Relaxed point defects in La3MnSi5 (Fdd2)

Each is one defect in a periodic cell, named by the atoms that it adds and removes. Nearby atoms may have rearranged, and its site needn't be the most stable one. Unless it was free, the lattice is the bulk crystal's, which may come from another functional.

One Mn vacancy (La18Mn5Si30, net moment 17.9 μB), relaxed in r2SCAN:
53
Lattice="0 -9.0573 -7.1835 9.0863 0 7.1835 18.1727 -18.1145 14.367" pbc="T T T"
Si 4.547 -10.518 -2.442
Si 3.139 -6.077 -1.25
Mn 6.05 -9.051 -1.227
La 9.086 -9.057 0.02
Si 9.09 -12.122 1.153
Si 6.064 -9.047 1.163
Mn 10.608 -13.575 2.356
Si 7.479 -10.624 2.359
Si 4.445 -1.567 2.354
La 10.638 -16.633 3.506
La 13.63 -13.586 3.613
La 10.535 -10.509 3.566
La 7.638 -7.605 3.566
Si 13.626 -16.653 4.741
Si 10.595 -13.582 4.74
Si 10.656 -7.538 4.731
Si 7.578 -4.533 4.74
Si 15.033 -21.095 5.933
Si 15.249 -15.161 5.945
Si 12.01 -12.01 5.945
Si 9.003 -2.975 5.943
La 12.155 -15.065 7.102
La 15.104 -12.107 7.102
La 9.14 -6.05 7.095
La 15.174 -18.126 7.181
La 12.085 -9.045 7.181
Si 18.169 -24.107 8.337
Si 18.173 -18.115 8.289
Si 15.153 -15.06 8.333
Si 12.106 -12.111 8.333
Si 12.121 -5.991 8.33
Si 19.78 -25.605 9.543
Si 19.578 -19.657 9.525
Si 16.767 -16.573 9.525
Mn 13.63 -13.586 9.528
Si 13.727 -7.49 9.537
La 16.621 -19.596 10.689
La 13.581 -10.54 10.694
La 19.685 -22.634 10.782
La 16.661 -13.595 10.782
Si 22.716 -22.643 11.906
Si 19.679 -19.576 11.925
Si 16.667 -16.653 11.925
Si 16.603 -10.576 11.915
Mn 21.209 -18.121 13.14
Si 18.256 -15.139 13.127
La 24.276 -24.124 14.289
La 21.156 -21.162 14.289
La 18.119 -12.065 14.279
Si 24.224 -21.181 15.514
Si 21.195 -18.125 15.53
Mn 25.737 -22.654 16.723
La 22.764 -16.632 17.877
